Relaxed surfaces of Sr3ScCrO6 (R-3c)

Miller indices refer to the conventional cell with roughly a = 9.7 Å, c = 10.9 Å. A slab's termination, or an adsorbate's site, needn't be the most stable one. Unless it was free, the lattice is the bulk crystal's, which may come from another functional.

A (01-12) slab (6 Cr, 36 O, 6 Sc and 18 Sr atoms, net moment 0.8 μB), relaxed in r2SCAN with the first 22 atoms held:
66
Lattice="6.6747 0 0 0 9.6929 0 0 0 28.5265" pbc="T T F"
O 2.239 5.763 12.275
O 5.576 8.776 12.275
Sc 0.761 0 12.821
Sr 4.098 1.298 12.821
Sr 0.761 3.548 12.821
Sc 4.098 4.846 12.821
O 5.957 5.763 13.366
O 2.62 8.776 13.366
O 1.699 1.551 13.965
O 5.036 3.295 13.965
Sr 1.521 6.621 14.495
Sr 4.859 7.919 14.495
O 3.705 5.481 14.83
O 0.368 9.059 14.83
Cr 2.248 0 15.108
Cr 5.585 4.846 15.108
O 4.128 0.634 15.386
O 0.79 4.212 15.386
Sr 6.311 1.774 15.721
Sr 2.974 3.072 15.721
O 6.134 6.397 16.251
O 2.796 8.142 16.251
O 2.667 0.278 7.911
O 6.012 4.578 7.891
Sr 4.297 6.046 8.202
Sr 0.939 8.513 8.185
Sc 4.474 0.065 8.402
Sc 1.137 4.755 8.426
O 6.288 0.953 8.809
O 2.959 3.889 8.81
O 1.937 6.431 9.26
O 5.279 8.105 9.315
Sr 1.87 1.715 9.796
Sr 5.202 3.114 9.785
O 4.088 0.668 10.322
O 0.749 4.175 10.325
Cr 5.95 0.017 10.571
Cr 2.62 4.826 10.573
O 4.448 5.521 10.767
O 1.112 9.016 10.768
Sr 6.626 6.616 11.141
Sr 3.29 7.933 11.14
O 6.517 1.533 11.654
O 3.179 3.315 11.652
O 1.872 0.92 16.84
O 5.209 3.927 16.84
Sc 0.386 4.849 17.404
Sr 3.715 6.123 17.362
Sr 0.377 8.417 17.362
Sc 3.723 9.69 17.404
O 5.608 0.819 17.915
O 2.271 4.028 17.915
O 1.294 6.448 18.555
O 4.631 8.092 18.555
O 3.361 0.538 19.378
Sr 1.185 1.726 19.406
Sr 4.522 3.121 19.406
O 0.023 4.308 19.378
Cr 5.315 0.083 19.652
Cr 1.977 4.763 19.652
O 3.647 5.68 19.889
O 0.308 8.859 19.889
Sr 5.901 6.555 20.084
Sr 2.564 7.984 20.083
O 5.708 1.43 20.653
O 2.372 3.416 20.653
